Relaxed structures: amorphous Co64B22Ta14

A learned potential made each cell by melting and quenching, and DFT then relaxed it at 0 K.

A cell of the glass, with its volume free (22 B, 64 Co and 14 Ta atoms), relaxed in r2SCAN:
100
Lattice="10.1806 0 0 0 10.1806 0 0 0 10.1806" pbc="T T T"
Co 3.63 4.112 0.008
Ta 9.454 7.76 0.111
B 5.32 3.087 0.245
Co 8.206 0.862 0.411
Co 1.507 5.561 0.563
Ta 3.304 1.497 0.669
Co 7.2 8.914 0.676
Co 5.968 1.237 0.808
Co 0.513 1.687 0.94
Ta 1.713 9.267 0.876
B 7.575 4.703 0.955
Co 5.623 5.105 1.005
Co 3.169 7.115 0.987
Co 8.801 3.087 1.097
B 0.415 3.917 1.111
B 6.67 3.203 1.44
Co 4.675 9.147 1.415
Co 9.23 5.558 1.493
B 3.677 5.035 1.798
Co 9.454 9.774 1.905
Co 2.191 3.531 2.1
Co 4.748 3.08 2.179
Ta 7.204 7.049 2.303
Co 0.542 7.341 2.268
B 3.3 0.078 2.486
B 4.856 0.942 2.506
B 0.758 5.139 2.482
B 9.749 1.578 2.741
Co 7.778 1.765 2.706
Co 4.675 6.908 2.688
Co 6.714 9.904 2.719
Co 1.409 0.677 2.874
Co 2.419 6.044 3.018
Co 9.871 3.549 3.084
Co 2.58 8.479 3.125
Ta 7.352 4.389 3.329
B 0.638 9.037 3.426
Co 8.954 8.173 3.674
Co 9.563 5.866 3.913
Ta 4.334 4.603 4.082
Ta 4.729 9.319 4.143
Ta 3.31 1.817 4.172
Co 5.916 2.198 4.247
Co 9.365 0.299 4.265
B 7.264 0.702 4.422
Co 1.443 4.468 4.546
Co 0.698 2.136 4.689
Co 5.791 6.73 4.722
Co 0.959 7.408 4.831
Co 8.367 2.568 4.893
Co 7.101 8.907 4.924
B 9.616 4.061 5.034
Co 3.361 7.135 4.963
Co 1.606 9.889 5.099
Co 8.008 6.734 5.419
B 2.827 3.728 5.809
Co 6.623 4.515 5.765
B 3.433 10.179 5.985
Co 9.367 8.786 6.069
Co 4.699 2.972 6.22
Co 5.477 0.656 6.323
Co 8.022 0.774 6.284
B 6.711 2.504 6.259
Co 4.343 5.513 6.417
Co 9.811 5.525 6.405
Co 2.446 1.763 6.507
Co 2.019 5.715 6.509
Co 4.64 8.521 6.569
Co 0.032 0.844 6.744
B 0.489 7.364 6.826
Co 2.402 8.182 6.893
Ta 0.68 3.301 7.079
B 1.795 10.098 7.098
Co 7.028 9.091 7.161
Co 8.309 3.433 7.253
B 7.949 5.38 7.295
Ta 6.217 6.865 7.432
Co 3.152 3.834 7.814
Co 3.57 0.249 7.945
Co 8.805 7.226 7.851
Co 7.051 1.438 8.182
Ta 5.755 4.339 8.243
Co 0.542 8.99 8.276
B 2.877 2.068 8.558
B 1.64 4.912 8.646
Co 1.02 6.784 8.624
Co 8.577 9.808 8.612
Ta 3.535 6.306 8.707
Co 4.852 2.112 8.773
Co 1.374 0.896 8.904
Co 9.412 2.014 8.948
B 7.365 8.126 9.023
Ta 5.551 9.702 9.098
Ta 9.472 4.797 9.234
Co 3.223 8.661 9.278
Co 1.461 3.24 9.657
Co 7.226 3.172 9.659
Co 7.405 6.237 9.838
B 10.037 0.008 9.998
Co 5.345 7.331 10.169

A cell of the glass, with its volume free (22 B, 64 Co and 14 Ta atoms), relaxed in r2SCAN:
100
Lattice="10.1817 0 0 0 10.1817 0 0 0 10.1817" pbc="T T T"
B 6.638 6.225 0.025
Co 6.628 9.65 0.021
Co 2.576 7.852 0.393
Co 5.083 7.376 0.523
Ta 7.533 4.095 0.585
Co 8.579 1.009 0.81
B 0.571 7.327 0.803
Co 8.813 8.801 0.831
Co 10.174 4.344 1.046
Co 0.79 9.548 1.112
Co 6.11 1.603 1.194
B 3.79 5.945 1.217
Co 4.636 9.618 1.242
Co 0.86 1.709 1.431
B 4.003 1.229 1.584
Ta 4.112 3.484 1.585
Co 7.371 7.156 1.729
Co 1.826 5.909 1.809
B 8.981 5.754 1.88
Co 5.661 5.5 2.052
B 1.651 8.015 2.286
B 5.525 8.163 2.265
Co 2.656 10.071 2.398
Co 6.873 9.606 2.461
B 7.541 1.387 2.557
Co 1.778 3.581 2.56
Co 9.929 7.445 2.63
Co 3.607 7.538 2.637
Co 6.881 3.251 2.811
Co 9.179 0.166 2.917
B 2.843 1.849 2.867
Ta 9.406 2.875 3.099
B 8.325 8.371 3.205
Co 0.105 5.214 3.324
Co 7.828 5.285 3.436
Ta 5.216 1.476 3.538
Co 3.514 5.269 3.552
Co 1.045 1.245 3.93
B 3.539 3.158 3.884
Co 4.777 9.215 3.966
Co 5.439 4.315 4.2
Ta 6.055 6.975 4.186
Co 1.632 6.585 4.331
Co 7.699 1.662 4.508
Ta 2.134 9.051 4.57
B 3.716 7.206 4.658
Co 9.854 8.991 4.691
B 7.84 3.652 4.814
B 9.423 0.741 4.894
Co 8.69 7.027 4.959
Ta 7.291 9.402 5.046
Co 3.193 1.085 5.135
Ta 1.564 3.791 5.079
Co 9.449 4.762 5.415
Co 5.628 0.728 5.782
Co 9.829 2.412 5.809
Co 6.28 2.943 5.846
Co 3.911 3.185 5.925
Co 7.057 5.256 5.863
B 2.66 7.27 6.042
Ta 4.479 5.678 6.403
Co 0.739 7.849 6.414
Ta 4.495 8.685 6.391
Co 0.2 0.162 6.68
Co 1.541 5.678 6.689
Co 6.768 7.389 6.735
Co 7.992 0.997 6.806
Co 8.727 8.713 6.967
Co 4.131 0.905 7.439
Ta 9.169 6.217 7.44
Co 2.281 9.692 7.401
B 6.173 1.653 7.477
Ta 8.104 3.491 7.492
Ta 2.048 2.187 7.595
Co 0.397 3.949 7.686
B 9.775 1.797 7.778
Co 6.426 9.668 7.845
Co 5.281 3.404 7.962
Co 2.705 7.349 8.07
Co 3.006 4.619 8.269
Co 6.86 5.491 8.335
Co 5.14 7.116 8.426
Ta 0.341 8.321 8.884
Co 8.706 10.166 8.866
Co 7.524 7.851 9.026
Co 4.157 9.167 9.094
Co 0.695 0.739 9.228
Co 7.237 1.863 9.179
B 9.536 4.652 9.269
Co 5.033 1.174 9.415
B 3.824 3.016 9.358
Co 1.166 5.853 9.409
B 2.203 9.507 9.499
Co 9.575 2.672 9.65
B 3.396 6.258 9.601
Co 4.948 5.006 9.844
B 5.609 3.066 9.945
Co 1.815 3.373 10.02
Co 2.883 1.117 10.138
Co 8.956 6.367 10.137

A cell of the glass, with its volume free (22 B, 64 Co and 14 Ta atoms), relaxed in r2SCAN:
100
Lattice="10.1607 0 0 0 10.1607 0 0 0 10.1607" pbc="T T T"
Co 5.091 7.946 0.09
Ta 1.352 0.941 0.274
Co 4.946 5.511 0.334
Co 2.919 6.965 0.292
Co 9.183 2.467 0.396
Co 3.888 1.3 0.716
B 5.089 9.943 0.717
Ta 8.757 9.982 0.835
Co 6.573 1.318 0.936
Ta 9.317 5.198 0.996
Co 8.346 7.48 1.115
Co 5.337 3.272 1.193
B 6.414 7.042 1.243
B 1.212 6.24 1.295
Co 1.202 3.418 1.476
B 7.521 3.1 1.648
Co 2.89 5.156 1.791
Co 3.644 9.07 1.892
Co 6.473 9.071 1.862
Co 6.86 5.202 2.015
Co 0.939 9.258 2.122
B 10.118 7.268 2.215
B 4.863 4.834 2.336
Co 10.132 1.467 2.427
Co 4.808 6.95 2.44
Co 2.306 1.206 2.552
Co 3.649 3.124 2.923
Co 8.942 3.606 2.984
B 6.983 7.498 2.957
Ta 4.946 0.777 3.061
Co 0.628 5.37 3.093
Ta 2.276 7.371 3.115
Ta 7.822 1.077 3.177
Co 8.665 8.784 3.163
Co 6.337 3.155 3.398
Co 8.525 6.257 3.366
B 2.287 4.587 3.668
Co 1.052 3.004 3.939
B 7.553 4.607 4.104
Co 4.057 5.345 4.083
Co 2.893 9.792 4.109
Co 6.327 9.122 4.318
Ta 0.455 0.048 4.387
B 3.187 1.719 4.396
Co 6.165 6.383 4.457
Co 0.081 7.527 4.455
B 4.791 2.659 4.668
Co 4.08 7.774 4.813
Co 9.607 4.939 5.105
Co 3.041 3.583 5.339
Co 7.993 7.714 5.314
Co 8.352 10.074 5.315
Co 6.278 1.362 5.367
Ta 8.584 2.695 5.476
B 7.722 5.624 5.521
Co 6.109 4.126 5.624
Ta 1.865 6.044 5.642
B 5.799 7.913 5.831
Co 1.947 8.633 5.945
Co 4.411 10.032 5.942
Co 2.388 1.141 6.12
Co 0.892 3.152 6.261
Co 4.499 5.866 6.327
B 9.047 6.318 6.501
Co 0.138 0.943 6.634
Co 4.517 2.576 6.8
Ta 9.674 8.507 7.024
Co 6.681 9.382 6.962
B 8.287 0.738 7.084
Co 6.745 6.737 7.162
Co 6.814 2.646 7.349
Co 8.047 4.641 7.267
B 5.599 0.984 7.385
B 2.587 2.762 7.364
Co 0.296 5.024 7.411
Co 2.698 4.686 7.56
Ta 3.976 8.043 7.552
Co 9.042 2.511 8.028
Co 1.642 9.679 8.013
Co 5.345 4.549 8.091
Co 1.764 7.029 8.106
Co 3.157 1.208 8.459
B 6.209 8.187 8.588
Co 9.164 6.393 8.724
B 5.302 6.534 8.665
Co 9.728 0.352 8.798
Co 1.091 2.906 8.768
B 3.645 5.906 8.802
Co 5.056 9.96 8.835
Co 7.355 0.853 8.866
Co 8.138 8.547 9.006
Co 5.288 2.21 9.132
B 9.55 4.17 9.074
Ta 7.199 3.781 9.637
Co 7.027 6.317 9.639
Co 1.253 5.234 9.683
Ta 3.313 3.587 9.812
Co 2.993 9.238 9.838
Ta 0.534 8.047 10.038
B 6.608 9.454 10.02

A cell of the glass, with its volume free (22 B, 64 Co and 14 Ta atoms), relaxed in r2SCAN:
100
Lattice="10.1924 0 0 0 10.1924 0 0 0 10.1924" pbc="T T T"
Ta 0.377 4.679 0.008
B 6.727 3.642 0.051
Co 3.493 7.571 0.128
Co 6.55 7.201 0.152
Co 2.806 5.379 0.309
B 8.794 1.006 0.446
Co 1.094 7.558 0.407
Co 6.852 1.63 0.496
Co 4.286 0.88 0.767
Co 8.927 7.049 0.914
Co 7.6 9.369 0.89
Co 2.254 9.688 1.147
Co 8.698 3.19 1.206
Co 9.996 9.653 1.236
Ta 4.524 3.612 1.263
Co 5.068 8.639 1.395
B 1.997 3.759 1.477
B 6.022 0.167 1.624
Co 6.944 5.066 1.606
Co 4.805 6.181 1.617
Ta 0.627 1.748 1.664
B 6.814 3.038 1.822
B 9.031 5.122 1.775
Co 2.952 2.04 2.312
Co 0.612 6.321 2.269
B 0.865 8.343 2.255
Co 2.748 7.741 2.433
Co 6.938 7.261 2.485
Co 8.27 1.072 2.622
Co 0.337 4.074 2.723
Co 5.738 1.652 2.913
Ta 2.798 5.118 3.125
B 5.978 3.612 3.196
Ta 8.92 8.71 3.212
Ta 3.865 10.118 3.31
B 9.536 2.549 3.434
Co 7.951 3.784 3.434
Co 6.474 9.45 3.389
Co 1.32 9.878 3.458
Co 8.825 6.024 3.613
Ta 4.777 7.394 3.817
Co 6.008 5.263 4.126
Co 4.251 3.222 4.184
Co 0.987 7.463 4.2
Co 1.957 2.21 4.372
B 2.713 8.414 4.436
B 0.82 5.424 4.456
Co 10.012 1.163 4.815
B 8.399 2.426 4.778
B 4.18 5.32 4.936
Co 9.972 3.821 5.087
Co 7.468 7.561 5.125
Co 6.363 2.712 5.2
B 5.842 8.79 5.238
Co 5.232 0.486 5.329
Ta 7.778 0.175 5.454
Co 2.708 6.525 5.537
Co 9.903 8.851 5.481
Co 2.481 4.141 5.658
Ta 2.102 0.036 5.853
Ta 7.684 4.851 5.866
Co 9.698 6.409 5.893
Co 5.37 6.717 6.133
Co 3.752 2.059 6.243
Co 3.915 8.505 6.207
B 0.884 5.081 6.34
Co 8.569 2.304 6.738
Ta 4.894 4.346 6.838
Ta 0.901 2.569 7.016
Co 1.342 7.746 6.976
Co 6.377 9.037 7.119
Co 6.342 1.486 7.239
Co 10.165 0.135 7.287
Co 8.596 8.223 7.282
Co 4.384 0.115 7.593
B 8.503 6.152 7.636
Co 9.563 4.454 7.654
B 3.014 3.269 7.775
Co 6.613 6.377 7.973
Co 3.663 6.46 7.985
Co 7.093 3.658 8.111
Co 1.836 4.924 8.059
Co 2.531 1.268 8.185
Co 8.048 0.404 8.554
Co 10.187 6.646 8.57
Co 4.985 8.096 8.702
Ta 2.308 9.127 8.778
Ta 4.899 2.381 8.948
B 3.662 4.395 8.961
B 1.96 6.709 9.029
B 7.303 8.622 8.986
B 8.25 7.14 9.133
Co 9.117 2.607 9.164
Co 9.567 8.868 9.319
Co 5.863 10.078 9.439
Co 0.456 0.921 9.464
Co 5.421 5.156 9.561
Co 8.126 5.134 9.667
Co 2.31 3 9.835
B 2.393 1.044 10.149
